Relaxed structures from a DFT study of these cases:
- H2 adsorbed on a full inhibitor layer of trimethoxy(propyl)silane (bound by Si(nPr)(OMe)3 → SiC5H13O2* + CH2O* + ½ H2; 2.0 per nm²) on bare W(110)
- the reaction C5H13O2Si* + H2 → C5H14O2Si + H* at a full inhibitor layer of trimethoxy(propyl)silane (bound by Si(nPr)(OMe)3 → SiC5H13O2* + CH2O* + ½ H2; 2.0 per nm²) on bare W(110)

They can include metastable forms and reference structures, such as a clean host or a free molecule. Learned potentials proposed many of the starting structures, and made any amorphous part.

A slab (C18H47O9Si3W84), relaxed in r2SCAN+rVV10 with the first 42 atoms held:
161
Lattice="12.9382 0 0 -5.9863 11.47 0 0 0 30" pbc="T T F"
W 3.862 0.273 6
W 11.586 0.819 6
W 6.373 1.365 6
W 1.159 1.912 6
W 8.883 2.458 6
W 3.669 3.004 6
W -1.545 3.55 6
W 6.179 4.096 6
W 0.965 4.643 6
W 8.69 5.189 6
W 3.476 5.735 6
W -1.738 6.281 6
W 5.986 6.827 6
W 0.772 7.374 6
W 8.497 7.92 6
W 3.283 8.466 6
W -1.931 9.012 6
W 5.793 9.558 6
W 0.579 10.104 6
W -4.635 10.651 6
W 3.09 11.197 6
W 0 0 8.235
W 7.724 0.546 8.235
W 2.51 1.092 8.235
W 10.235 1.639 8.235
W 5.021 2.185 8.235
W -0.193 2.731 8.235
W 7.531 3.277 8.235
W 2.317 3.823 8.235
W 10.042 4.37 8.235
W 4.828 4.916 8.235
W -0.386 5.462 8.235
W 7.338 6.008 8.235
W 2.124 6.554 8.235
W -3.09 7.101 8.235
W 4.635 7.647 8.235
W -0.579 8.193 8.235
W 7.145 8.739 8.235
W 1.931 9.285 8.235
W -3.283 9.832 8.235
W 4.441 10.378 8.235
W -0.772 10.924 8.235
W 0.958 4.649 10.45
W 5.995 6.823 10.441
W -4.623 10.644 10.421
W 3.867 0.276 10.487
W 11.591 0.815 10.454
W 6.377 1.363 10.477
W 1.151 1.921 10.482
W 8.873 2.466 10.475
W 3.672 2.992 10.471
W -1.552 3.518 10.493
W 6.173 4.105 10.488
W 8.695 5.189 10.492
W 3.484 5.732 10.483
W -1.743 6.278 10.465
W 0.803 7.376 10.454
W 8.496 7.909 10.48
W 3.271 8.47 10.487
W -1.931 9.004 10.469
W 5.775 9.56 10.464
W 0.57 10.111 10.48
W 3.086 11.199 10.498
W 7.71 0.523 12.623
W 10.085 4.415 12.647
W 4.808 4.948 12.633
W -0.367 5.414 12.586
W -0.543 8.132 12.592
W 7.172 8.744 12.622
W -3.305 9.835 12.64
W 6.98 11.408 12.566
W 2.456 1.076 12.688
W 10.195 1.623 12.748
W 5.016 2.168 12.68
W -0.198 2.74 12.697
W 7.501 3.289 12.66
W 2.325 3.804 12.675
W 7.322 6.034 12.715
W 2.114 6.498 12.724
W -3.06 7.175 12.727
W 4.582 7.681 12.66
W 1.933 9.314 12.702
W 4.471 10.41 12.697
W -0.793 10.919 12.67
O 11.671 1.808 14.336
C -1.973 8.561 14.347
O -2.06 10.006 14.296
C 11.671 0.368 14.361
O 8.531 6.557 14.406
C 7.411 7.394 14.492
H 12.755 0.051 14.57
H -0.85 8.354 14.559
H 7.695 8.485 14.654
Si 9.252 2.688 14.845
Si 3.165 2.8 14.802
O 2.62 1.145 14.928
O 4.854 2.345 14.872
O 7.615 3.181 14.896
O 9.985 4.252 14.856
O 2.238 6.588 14.941
Si 3.434 7.837 14.851
O 2.369 9.219 14.894
H 5.158 11.464 15.242
H 6.728 7.08 15.283
H -2.462 8.187 15.253
H 6.395 1.16 15.465
H 6.144 4.448 15.544
H -1.789 5.8 15.479
H 4.793 0.381 15.571
H 0.313 7.032 15.565
C 5.349 1.308 15.729
H -1.083 4.185 15.743
H -4.353 11.02 15.732
C -2.005 4.774 15.779
H 0.849 5.359 15.77
C 1.159 6.401 15.845
H 1.205 10.651 15.761
C 7.116 4.087 15.887
H 0.574 9.012 15.931
H 5.775 9.168 15.891
C 1.482 9.615 15.939
C 1.841 0.594 15.975
H 7.802 4.929 16.005
H 0.897 1.141 16.092
H 9.203 0.04 16.348
H 2.95 4.671 16.268
C 2.817 3.605 16.483
C 9.65 2.121 16.607
H 4.817 6.874 16.603
C 4.242 7.81 16.565
H 10.74 2.04 16.682
H 1.738 3.484 16.656
H 5.267 1.623 16.771
H 7.001 3.548 16.831
H -2.423 4.762 16.789
C 5.167 9.008 16.79
H 2.403 0.642 16.912
H 1.483 6.624 16.866
H 1.984 9.52 16.906
H 4.555 9.91 16.894
C 9.003 0.829 17.08
H 7.914 0.945 17.098
H 9.365 2.941 17.281
H 3.505 7.742 17.377
H 4.651 3.465 17.609
C 3.583 3.289 17.769
H 6.743 8.01 17.889
H 3.48 2.234 18.042
C 6.076 8.87 18.003
H 6.7 9.757 18.14
H 10.57 0.258 18.466
C 9.485 0.395 18.459
H 6.04 5.639 18.64
H 3.241 5.216 18.696
H 3.042 10.923 18.776
C 3.109 4.156 18.931
H 5.497 8.722 18.918
H 6.452 5.139 19.004
H 2.046 3.992 19.129
H 9.245 1.152 19.211
H 3.66 3.945 19.85

A slab (C18H47O9Si3W84), relaxed in r2SCAN+rVV10 with the first 42 atoms held:
161
Lattice="12.9382 0 0 -5.9863 11.47 0 0 0 30" pbc="T T F"
W 3.862 0.273 6
W 11.586 0.819 6
W 6.373 1.365 6
W 1.159 1.912 6
W 8.883 2.458 6
W 3.669 3.004 6
W -1.545 3.55 6
W 6.179 4.096 6
W 0.965 4.643 6
W 8.69 5.189 6
W 3.476 5.735 6
W -1.738 6.281 6
W 5.986 6.827 6
W 0.772 7.374 6
W 8.497 7.92 6
W 3.283 8.466 6
W -1.931 9.012 6
W 5.793 9.558 6
W 0.579 10.104 6
W -4.635 10.651 6
W 3.09 11.197 6
W 0 0 8.235
W 7.724 0.546 8.235
W 2.51 1.092 8.235
W 10.235 1.639 8.235
W 5.021 2.185 8.235
W -0.193 2.731 8.235
W 7.531 3.277 8.235
W 2.317 3.823 8.235
W 10.042 4.37 8.235
W 4.828 4.916 8.235
W -0.386 5.462 8.235
W 7.338 6.008 8.235
W 2.124 6.554 8.235
W -3.09 7.101 8.235
W 4.635 7.647 8.235
W -0.579 8.193 8.235
W 7.145 8.739 8.235
W 1.931 9.285 8.235
W -3.283 9.832 8.235
W 4.441 10.378 8.235
W -0.772 10.924 8.235
W 0.958 4.65 10.45
W 5.995 6.822 10.442
W -4.622 10.644 10.419
W 3.869 0.276 10.486
W 11.591 0.815 10.452
W 6.377 1.364 10.48
W 1.151 1.922 10.478
W 8.872 2.466 10.475
W 3.673 2.992 10.474
W -1.552 3.519 10.491
W 6.172 4.105 10.489
W 8.694 5.188 10.492
W 3.483 5.731 10.485
W -1.742 6.278 10.464
W 0.804 7.376 10.454
W 8.496 7.908 10.478
W 3.271 8.471 10.487
W -1.93 9.004 10.468
W 5.776 9.561 10.464
W 0.571 10.112 10.48
W 3.086 11.199 10.499
W 7.708 0.525 12.626
W 10.086 4.416 12.644
W 4.808 4.947 12.636
W -0.367 5.417 12.586
W -0.543 8.133 12.591
W 7.172 8.745 12.622
W -3.302 9.832 12.635
W 6.976 11.408 12.563
W 2.457 1.072 12.679
W 10.195 1.624 12.747
W 5.008 2.174 12.692
W -0.198 2.743 12.692
W 7.499 3.287 12.664
W 2.325 3.8 12.679
W 7.322 6.035 12.714
W 2.115 6.496 12.727
W -3.06 7.177 12.726
W 4.581 7.682 12.661
W 1.933 9.314 12.701
W 4.471 10.409 12.7
W -0.791 10.923 12.671
O 11.675 1.822 14.335
C -1.971 8.57 14.345
O -2.057 10.014 14.294
C 11.682 0.384 14.365
O 8.534 6.563 14.405
C 7.412 7.395 14.489
H 12.768 0.075 14.572
H -0.848 8.361 14.556
H 7.692 8.488 14.651
Si 9.266 2.689 14.845
Si 3.084 2.765 14.825
O 2.592 1.089 14.899
O 4.789 2.384 14.906
O 7.629 3.182 14.897
O 9.992 4.257 14.851
O 2.249 6.588 14.948
Si 3.434 7.846 14.853
O 2.354 9.219 14.888
H 11.155 0.01 15.246
H 6.73 7.081 15.282
H -2.46 8.193 15.251
H -1.756 5.796 15.443
H 6.362 1.246 15.514
H -4.352 10.877 15.549
H 6.158 4.434 15.566
H 0.343 7.11 15.572
H 4.78 0.445 15.673
H 1.242 10.699 15.74
C 5.319 1.389 15.791
H -1.106 4.175 15.799
C -2.011 4.79 15.78
H 0.802 5.414 15.759
C 1.158 6.439 15.846
C 1.935 0.382 15.938
C 7.151 4.109 15.879
H 7.821 4.969 15.942
H 0.553 9.085 15.925
H 5.773 9.187 15.871
C 1.483 9.655 15.929
H 1.051 0.929 16.285
H 9.218 0.052 16.374
H 2.713 4.537 16.422
H 1.454 3.341 16.453
C 2.546 3.459 16.506
C 9.667 2.134 16.611
H 4.809 6.896 16.617
C 4.242 7.837 16.566
H 10.757 2.045 16.684
H 2.621 0.234 16.775
H 5.251 1.742 16.823
H 7.095 3.597 16.843
H -2.46 4.834 16.775
C 5.179 9.027 16.78
H 1.489 6.638 16.87
H 1.98 9.552 16.897
H 4.577 9.933 16.9
C 9.011 0.849 17.093
H 7.922 0.968 17.097
H 9.389 2.959 17.28
H 3.504 7.784 17.379
H 5.053 3.82 17.591
H 6.76 8.006 17.849
H 3.346 1.93 17.859
C 3.072 2.987 17.873
C 6.109 8.875 17.976
H 6.747 9.754 18.104
C 4.261 3.817 18.34
H 10.56 0.293 18.505
C 9.476 0.431 18.483
H 3.964 4.858 18.494
H 2.273 3.071 18.617
H 3.027 10.964 18.804
H 6.963 5.437 18.879
H 5.544 8.733 18.902
H 9.227 1.197 19.222
H 7.625 5.251 19.16
H 4.68 3.443 19.277

A slab (C18H45O9Si3W84), relaxed in r2SCAN+rVV10 with the first 42 atoms held:
159
Lattice="12.9382 0 0 -5.9863 11.47 0 0 0 30" pbc="T T F"
W 3.862 0.273 6
W 11.586 0.819 6
W 6.373 1.365 6
W 1.159 1.912 6
W 8.883 2.458 6
W 3.669 3.004 6
W -1.545 3.55 6
W 6.179 4.096 6
W 0.965 4.643 6
W 8.69 5.189 6
W 3.476 5.735 6
W -1.738 6.281 6
W 5.986 6.827 6
W 0.772 7.374 6
W 8.497 7.92 6
W 3.283 8.466 6
W -1.931 9.012 6
W 5.793 9.558 6
W 0.579 10.104 6
W -4.635 10.651 6
W 3.09 11.197 6
W 0 0 8.235
W 7.724 0.546 8.235
W 2.51 1.092 8.235
W 10.235 1.639 8.235
W 5.021 2.185 8.235
W -0.193 2.731 8.235
W 7.531 3.277 8.235
W 2.317 3.823 8.235
W 10.042 4.37 8.235
W 4.828 4.916 8.235
W -0.386 5.462 8.235
W 7.338 6.008 8.235
W 2.124 6.554 8.235
W -3.09 7.101 8.235
W 4.635 7.647 8.235
W -0.579 8.193 8.235
W 7.145 8.739 8.235
W 1.931 9.285 8.235
W -3.283 9.832 8.235
W 4.441 10.378 8.235
W -0.772 10.924 8.235
W 0.958 4.651 10.448
W 5.993 6.824 10.447
W -4.623 10.646 10.42
W 3.866 0.277 10.485
W 11.591 0.815 10.453
W 6.378 1.363 10.477
W 1.151 1.922 10.48
W 8.873 2.465 10.474
W 3.672 2.993 10.471
W -1.553 3.519 10.492
W 6.173 4.104 10.486
W 8.694 5.189 10.491
W 3.487 5.733 10.484
W -1.742 6.278 10.463
W 0.805 7.378 10.453
W 8.497 7.91 10.478
W 3.273 8.468 10.495
W -1.93 9.005 10.468
W 5.773 9.557 10.468
W 0.572 10.112 10.48
W 3.086 11.197 10.498
W 7.711 0.52 12.623
W 10.083 4.416 12.647
W 4.809 4.946 12.633
W -0.373 5.417 12.583
W -0.542 8.137 12.588
W 7.174 8.747 12.617
W -3.303 9.836 12.638
W 6.976 11.413 12.565
W 2.454 1.075 12.683
W 10.197 1.624 12.744
W 5.012 2.169 12.681
W -0.199 2.746 12.695
W 7.498 3.288 12.658
W 2.324 3.805 12.673
W 7.327 6.029 12.706
W 2.11 6.506 12.723
W -3.057 7.178 12.725
W 4.577 7.678 12.695
W 1.943 9.31 12.711
W 4.468 10.41 12.696
W -0.792 10.921 12.67
O 11.664 1.83 14.337
C -1.969 8.568 14.345
O -2.059 10.013 14.295
C 11.664 0.392 14.357
O 8.536 6.564 14.397
C 7.415 7.4 14.469
H 12.747 0.072 14.566
H -0.845 8.367 14.553
H 7.693 8.49 14.645
Si 9.236 2.672 14.841
Si 3.139 2.794 14.805
O 2.609 1.133 14.915
O 4.833 2.357 14.875
O 7.601 3.174 14.895
O 9.971 4.234 14.855
O 2.171 6.589 14.902
Si 3.434 7.794 14.924
O 2.389 9.208 14.911
H 11.133 0.02 15.236
H 6.719 7.076 15.24
H -2.454 8.191 15.252
H 6.37 1.156 15.44
H 6.136 4.454 15.531
H -1.82 5.788 15.488
H 0.234 6.968 15.523
H 4.761 0.41 15.618
H 1.06 10.585 15.609
C 5.338 1.33 15.738
H 0.795 5.296 15.652
H -4.338 10.975 15.683
H -1.133 4.175 15.813
C -2.052 4.77 15.801
C 1.087 6.339 15.783
H 5.814 9.433 15.793
C 7.11 4.1 15.873
C 1.449 9.614 15.908
C 1.858 0.54 15.96
H 7.797 4.944 15.967
H 0.617 8.913 15.973
H 0.915 1.077 16.12
H 2.838 4.63 16.308
H 3.272 11.461 16.391
C 2.751 3.556 16.498
C 9.619 2.097 16.604
H 10.708 2.021 16.702
H 1.676 3.387 16.658
H 5.3 1.669 16.775
H 7.003 3.58 16.829
H 10.432 4.781 16.795
H 1.394 6.518 16.818
C 3.922 7.583 16.768
H 2.443 0.557 16.884
C 5.733 9.381 16.882
H 1.942 9.692 16.879
H 7.879 0.882 16.974
H 3.776 6.512 16.953
H 6.043 7.259 16.994
C 8.966 0.802 17.065
H 5.003 10.13 17.2
H 9.316 2.914 17.273
C 5.294 7.989 17.311
H 6.701 9.654 17.311
H 3.146 8.084 17.363
H 4.575 3.499 17.645
C 3.52 3.241 17.782
H 3.492 2.17 18.007
H 5.279 7.931 18.406
C 9.32 0.446 18.505
H 10.403 0.38 18.636
H 3.014 5.091 18.795
H 2.9 10.959 18.809
C 2.969 4.014 18.977
H 8.953 1.211 19.194
H 1.922 3.754 19.156
H 3.529 3.804 19.891

A slab (C18H45O9Si3W84), relaxed in r2SCAN+rVV10 with the first 42 atoms held:
159
Lattice="12.9382 0 0 -5.9863 11.47 0 0 0 30" pbc="T T F"
W 3.862 0.273 6
W 11.586 0.819 6
W 6.373 1.365 6
W 1.159 1.912 6
W 8.883 2.458 6
W 3.669 3.004 6
W -1.545 3.55 6
W 6.179 4.096 6
W 0.965 4.643 6
W 8.69 5.189 6
W 3.476 5.735 6
W -1.738 6.281 6
W 5.986 6.827 6
W 0.772 7.374 6
W 8.497 7.92 6
W 3.283 8.466 6
W -1.931 9.012 6
W 5.793 9.558 6
W 0.579 10.104 6
W -4.635 10.651 6
W 3.09 11.197 6
W 0 0 8.235
W 7.724 0.546 8.235
W 2.51 1.092 8.235
W 10.235 1.639 8.235
W 5.021 2.185 8.235
W -0.193 2.731 8.235
W 7.531 3.277 8.235
W 2.317 3.823 8.235
W 10.042 4.37 8.235
W 4.828 4.916 8.235
W -0.386 5.462 8.235
W 7.338 6.008 8.235
W 2.124 6.554 8.235
W -3.09 7.101 8.235
W 4.635 7.647 8.235
W -0.579 8.193 8.235
W 7.145 8.739 8.235
W 1.931 9.285 8.235
W -3.283 9.832 8.235
W 4.441 10.378 8.235
W -0.772 10.924 8.235
W 0.958 4.649 10.449
W 5.995 6.823 10.441
W -4.623 10.645 10.421
W 3.866 0.276 10.487
W 11.591 0.815 10.454
W 6.377 1.363 10.476
W 1.151 1.921 10.482
W 8.873 2.466 10.474
W 3.672 2.992 10.471
W -1.552 3.518 10.493
W 6.173 4.105 10.487
W 8.695 5.189 10.492
W 3.484 5.732 10.483
W -1.743 6.278 10.465
W 0.803 7.376 10.454
W 8.496 7.909 10.48
W 3.271 8.47 10.487
W -1.931 9.004 10.469
W 5.775 9.56 10.464
W 0.57 10.111 10.48
W 3.086 11.199 10.498
W 7.71 0.523 12.623
W 10.085 4.415 12.648
W 4.808 4.948 12.633
W -0.368 5.414 12.586
W -0.543 8.133 12.591
W 7.172 8.744 12.622
W -3.305 9.835 12.641
W 6.98 11.408 12.566
W 2.456 1.076 12.688
W 10.195 1.623 12.748
W 5.016 2.168 12.68
W -0.198 2.74 12.697
W 7.501 3.289 12.66
W 2.324 3.804 12.675
W 7.322 6.034 12.715
W 2.113 6.499 12.724
W -3.06 7.176 12.727
W 4.581 7.681 12.662
W 1.933 9.314 12.702
W 4.472 10.41 12.698
W -0.793 10.919 12.67
O 11.671 1.804 14.336
C -1.972 8.561 14.346
O -2.06 10.006 14.296
C 11.671 0.364 14.361
O 8.531 6.559 14.406
C 7.411 7.394 14.491
H 12.756 0.048 14.57
H -0.849 8.354 14.558
H 7.693 8.486 14.653
Si 9.252 2.687 14.845
Si 3.167 2.803 14.802
O 2.62 1.149 14.93
O 4.856 2.345 14.872
O 7.614 3.178 14.898
O 9.983 4.251 14.856
O 2.232 6.589 14.937
Si 3.432 7.836 14.853
O 2.367 9.219 14.894
H 5.159 11.459 15.242
H 6.728 7.08 15.282
H -2.461 8.187 15.253
H 6.393 1.153 15.459
H 6.141 4.443 15.541
H -1.787 5.797 15.474
H 4.788 0.383 15.573
H 0.308 7.029 15.563
C 5.349 1.307 15.728
H -4.353 11.028 15.742
H -1.096 4.181 15.767
C -2.014 4.777 15.785
H 0.842 5.355 15.758
C 1.153 6.396 15.84
H 1.198 10.649 15.758
C 7.118 4.096 15.881
H 0.574 9.008 15.933
H 5.799 9.127 15.941
C 1.479 9.614 15.939
C 1.838 0.604 15.978
H 7.799 4.944 15.979
H 0.893 1.15 16.088
H 9.208 0.035 16.348
H 2.949 4.679 16.259
C 2.825 3.613 16.482
C 9.651 2.118 16.606
H 4.783 6.855 16.621
C 4.222 7.799 16.573
H 10.742 2.037 16.68
H 1.749 3.487 16.668
H 5.273 1.623 16.77
H 7.016 3.57 16.834
H -2.444 4.78 16.789
C 5.162 8.98 16.821
H 2.397 0.66 16.917
H 1.477 6.612 16.862
H 1.983 9.525 16.905
H 4.566 9.894 16.906
C 9.005 0.824 17.078
H 7.916 0.939 17.092
H 9.367 2.936 17.281
H 3.472 7.74 17.374
H 4.675 3.478 17.583
C 3.608 3.311 17.761
H 3.504 2.26 18.05
H 6.659 7.932 17.982
C 6.028 8.822 18.063
H 6.685 9.684 18.209
H 10.568 0.259 18.47
C 9.484 0.394 18.46
H 3.297 5.252 18.669
H 3.042 10.922 18.776
C 3.157 4.197 18.919
H 5.415 8.711 18.961
H 2.096 4.046 19.133
H 9.24 1.152 19.209
H 3.717 3.99 19.833

A molecule (C5H14O2Si), relaxed in r2SCAN+rVV10:
22
C5H14O2Si
Si 0.073 0.902 0.108
C 1.519 -2.149 0.694
C 1.066 -1.202 1.798
C -0.18 -0.388 1.423
H 2.395 -2.724 0.999
H 0.727 -2.86 0.444
H 1.776 -1.606 -0.218
H 0.862 -1.779 2.705
H 1.885 -0.522 2.053
H -0.992 -1.06 1.118
H -0.56 0.149 2.299
C -1.488 2.888 -0.775
O -1.307 1.79 0.105
H -0.772 3.688 -0.561
H -2.497 3.275 -0.632
H -1.369 2.585 -1.82
C -0.519 -0.584 -2.044
O 0.375 0.305 -1.392
H -1.55 -0.219 -2.005
H -0.216 -0.667 -3.087
H -0.484 -1.579 -1.589
H 1.256 1.757 0.378

A slab (C18H45O9Si3W84), relaxed in r2SCAN+rVV10 with the first 42 atoms held:
159
Lattice="12.9382 0 0 -5.9863 11.47 0 0 0 30" pbc="T T F"
W 3.862 0.273 6
W 11.586 0.819 6
W 6.373 1.365 6
W 1.159 1.912 6
W 8.883 2.458 6
W 3.669 3.004 6
W -1.545 3.55 6
W 6.179 4.096 6
W 0.965 4.643 6
W 8.69 5.189 6
W 3.476 5.735 6
W -1.738 6.281 6
W 5.986 6.827 6
W 0.772 7.374 6
W 8.497 7.92 6
W 3.283 8.466 6
W -1.931 9.012 6
W 5.793 9.558 6
W 0.579 10.104 6
W -4.635 10.651 6
W 3.09 11.197 6
W 0 0 8.235
W 7.724 0.546 8.235
W 2.51 1.092 8.235
W 10.235 1.639 8.235
W 5.021 2.185 8.235
W -0.193 2.731 8.235
W 7.531 3.277 8.235
W 2.317 3.823 8.235
W 10.042 4.37 8.235
W 4.828 4.916 8.235
W -0.386 5.462 8.235
W 7.338 6.008 8.235
W 2.124 6.554 8.235
W -3.09 7.101 8.235
W 4.635 7.647 8.235
W -0.579 8.193 8.235
W 7.145 8.739 8.235
W 1.931 9.285 8.235
W -3.283 9.832 8.235
W 4.441 10.378 8.235
W -0.772 10.924 8.235
W 0.958 4.651 10.448
W 5.992 6.824 10.447
W -4.623 10.646 10.42
W 3.866 0.277 10.485
W 11.591 0.815 10.453
W 6.378 1.363 10.477
W 1.151 1.922 10.48
W 8.873 2.465 10.474
W 3.672 2.993 10.471
W -1.553 3.519 10.492
W 6.173 4.104 10.486
W 8.694 5.189 10.492
W 3.487 5.733 10.484
W -1.742 6.278 10.463
W 0.805 7.378 10.453
W 8.497 7.91 10.478
W 3.273 8.468 10.495
W -1.93 9.005 10.468
W 5.773 9.557 10.468
W 0.572 10.111 10.48
W 3.086 11.197 10.499
W 7.711 0.519 12.623
W 10.083 4.416 12.647
W 4.809 4.946 12.633
W -0.374 5.417 12.583
W -0.543 8.137 12.588
W 7.174 8.747 12.617
W -3.304 9.837 12.638
W 6.976 11.413 12.566
W 2.454 1.076 12.683
W 10.196 1.624 12.744
W 5.012 2.168 12.681
W -0.199 2.746 12.695
W 7.498 3.288 12.658
W 2.324 3.805 12.673
W 7.327 6.029 12.706
W 2.11 6.506 12.723
W -3.057 7.178 12.726
W 4.576 7.677 12.695
W 1.943 9.31 12.712
W 4.468 10.41 12.696
W -0.792 10.921 12.669
O 11.664 1.829 14.337
C -1.969 8.568 14.345
O -2.06 10.012 14.295
C 11.663 0.391 14.357
O 8.536 6.564 14.397
C 7.415 7.4 14.469
H 12.746 0.071 14.568
H -0.845 8.367 14.554
H 7.693 8.491 14.644
Si 9.235 2.671 14.841
Si 3.14 2.795 14.805
O 2.609 1.134 14.915
O 4.834 2.356 14.875
O 7.6 3.174 14.895
O 9.97 4.234 14.856
O 2.17 6.59 14.902
Si 3.433 7.794 14.924
O 2.388 9.208 14.912
H 11.131 0.02 15.235
H 6.719 7.077 15.24
H -2.455 8.191 15.252
H 6.369 1.15 15.437
H 6.135 4.454 15.53
H -1.816 5.784 15.491
H 0.232 6.963 15.524
H 4.758 0.409 15.619
H 1.05 10.578 15.607
C 5.338 1.327 15.737
H 0.798 5.292 15.651
H -4.343 10.98 15.684
H -1.13 4.169 15.806
C -2.047 4.764 15.801
C 1.087 6.335 15.784
H 5.812 9.432 15.79
C 7.108 4.1 15.873
C 1.446 9.61 15.908
C 1.856 0.544 15.96
H 7.795 4.944 15.967
H 0.618 8.905 15.975
H 0.915 1.084 16.121
H 2.851 4.633 16.308
H 3.268 11.458 16.387
C 2.757 3.56 16.497
C 9.616 2.094 16.603
H 10.705 2.017 16.703
H 1.681 3.397 16.658
H 5.302 1.667 16.774
H 7.002 3.58 16.829
H 10.44 4.772 16.796
H 1.394 6.513 16.818
C 3.921 7.585 16.769
H 2.441 0.558 16.885
C 5.734 9.381 16.88
H 1.938 9.693 16.878
H 7.875 0.88 16.969
H 3.773 6.514 16.956
H 6.042 7.258 16.995
C 8.962 0.799 17.062
H 5.006 10.132 17.198
H 9.313 2.91 17.273
C 5.293 7.991 17.311
H 6.703 9.653 17.306
H 3.145 8.088 17.363
H 4.58 3.492 17.647
C 3.523 3.238 17.783
H 3.49 2.167 18.005
H 5.278 7.934 18.406
C 9.313 0.44 18.501
H 10.396 0.374 18.634
H 3.028 5.09 18.799
H 2.894 10.953 18.803
C 2.974 4.013 18.978
H 8.946 1.204 19.191
H 1.925 3.761 19.152
H 3.529 3.796 19.893

A slab (C13H33O7Si2W84), relaxed in r2SCAN+rVV10 with the first 42 atoms held:
139
Lattice="12.9382 0 0 -5.9863 11.47 0 0 0 30" pbc="T T F"
W 3.862 0.273 6
W 11.586 0.819 6
W 6.373 1.365 6
W 1.159 1.912 6
W 8.883 2.458 6
W 3.669 3.004 6
W -1.545 3.55 6
W 6.179 4.096 6
W 0.965 4.643 6
W 8.69 5.189 6
W 3.476 5.735 6
W -1.738 6.281 6
W 5.986 6.827 6
W 0.772 7.374 6
W 8.497 7.92 6
W 3.283 8.466 6
W -1.931 9.012 6
W 5.793 9.558 6
W 0.579 10.104 6
W -4.635 10.651 6
W 3.09 11.197 6
W 0 0 8.235
W 7.724 0.546 8.235
W 2.51 1.092 8.235
W 10.235 1.639 8.235
W 5.021 2.185 8.235
W -0.193 2.731 8.235
W 7.531 3.277 8.235
W 2.317 3.823 8.235
W 10.042 4.37 8.235
W 4.828 4.916 8.235
W -0.386 5.462 8.235
W 7.338 6.008 8.235
W 2.124 6.554 8.235
W -3.09 7.101 8.235
W 4.635 7.647 8.235
W -0.579 8.193 8.235
W 7.145 8.739 8.235
W 1.931 9.285 8.235
W -3.283 9.832 8.235
W 4.441 10.378 8.235
W -0.772 10.924 8.235
W 11.592 0.819 10.449
W 0.95 4.641 10.444
W 0.794 7.367 10.444
W -4.62 10.643 10.421
W 3.869 0.273 10.49
W 6.376 1.364 10.483
W 1.152 1.921 10.48
W 8.866 2.468 10.477
W 3.672 2.991 10.474
W -1.556 3.525 10.496
W 6.173 4.104 10.49
W 8.691 5.189 10.497
W 3.477 5.726 10.474
W -1.741 6.281 10.476
W 5.978 6.832 10.467
W 8.498 7.907 10.485
W 3.291 8.48 10.474
W -1.929 9 10.479
W 5.785 9.571 10.453
W 0.578 10.106 10.488
W 3.089 11.209 10.49
W 7.722 0.499 12.642
W 4.791 4.943 12.65
W -0.345 5.403 12.603
W 2.128 6.542 12.637
W 4.595 7.686 12.62
W -0.51 8.114 12.626
W 7.172 8.736 12.627
W 1.961 9.305 12.635
W -3.306 9.835 12.636
W 6.973 11.404 12.557
W 2.448 1.081 12.686
W 10.201 1.618 12.717
W 5 2.174 12.689
W -0.209 2.731 12.699
W 7.487 3.291 12.664
W 2.293 3.816 12.674
W 10.09 4.411 12.661
W 7.343 6.035 12.726
W -3.041 7.168 12.739
W 4.452 10.397 12.69
W -0.777 10.912 12.679
H 3.889 6.345 13.758
C 11.65 0.337 14.343
O 11.636 1.78 14.329
O -2.046 9.999 14.279
O 8.528 6.556 14.419
C -1.924 8.556 14.363
C 7.403 7.393 14.503
H 12.73 0.032 14.571
H -0.82 8.363 14.639
H 7.684 8.484 14.665
Si 9.201 2.62 14.822
Si 3.113 2.806 14.796
O 2.581 1.15 14.924
O 4.801 2.371 14.893
O 7.585 3.17 14.885
O 9.982 4.152 14.885
H -2.465 8.185 15.239
H 5.116 11.415 15.206
H 6.719 7.08 15.294
H 6.315 1.13 15.472
H -1.013 4.172 15.615
H 6.144 4.453 15.561
H 4.692 0.438 15.674
H -1.911 5.707 15.694
H -4.354 11.006 15.732
C 5.292 1.344 15.773
C -1.987 4.627 15.82
H 2.884 11.342 15.844
C 7.116 4.083 15.887
C 1.818 0.583 15.975
H 7.816 4.913 15.99
H 0.865 1.111 16.096
H 2.639 4.723 16.172
C 2.637 3.654 16.42
C 9.523 1.835 16.509
H 10.609 1.727 16.606
H 1.576 3.412 16.579
C 8.839 0.485 16.754
H 5.266 1.708 16.802
H 7.013 3.543 16.832
H 10.627 4.39 16.836
H 2.384 0.643 16.909
H 7.778 0.647 16.961
H 9.227 2.55 17.288
H 4.48 3.695 17.539
C 3.429 3.436 17.71
H 4.532 10.973 17.711
C 3.476 11.181 17.909
H 3.418 2.379 17.997
H 2.973 10.224 18.065
H 2.917 5.337 18.613
H 9.409 0.28 18.841
C 2.887 4.274 18.863
H 1.846 4.015 19.073
H 3.462 4.124 19.779

A molecule (C5H14O2Si), relaxed in r2SCAN+rVV10:
22
C5H14O2Si
Si 0.135 0.836 -0.324
C 1.397 -1.689 1.616
C 1.05 -0.304 2.15
C -0.154 0.332 1.442
H 1.649 -1.657 0.554
H 2.246 -2.119 2.15
H 0.551 -2.372 1.735
H 0.846 -0.373 3.222
H 1.922 0.352 2.052
H -1.019 -0.341 1.491
H -0.463 1.243 1.967
C -1.31 2.303 -2.031
O -1.177 1.729 -0.74
H -1.304 1.535 -2.811
H -0.499 3.011 -2.234
H -2.258 2.837 -2.07
C -0.643 -1.426 -1.538
O 0.337 -0.413 -1.372
H -0.658 -2.102 -0.677
H -1.644 -1.002 -1.668
H -0.389 -2.002 -2.428
H 1.384 1.621 -0.488
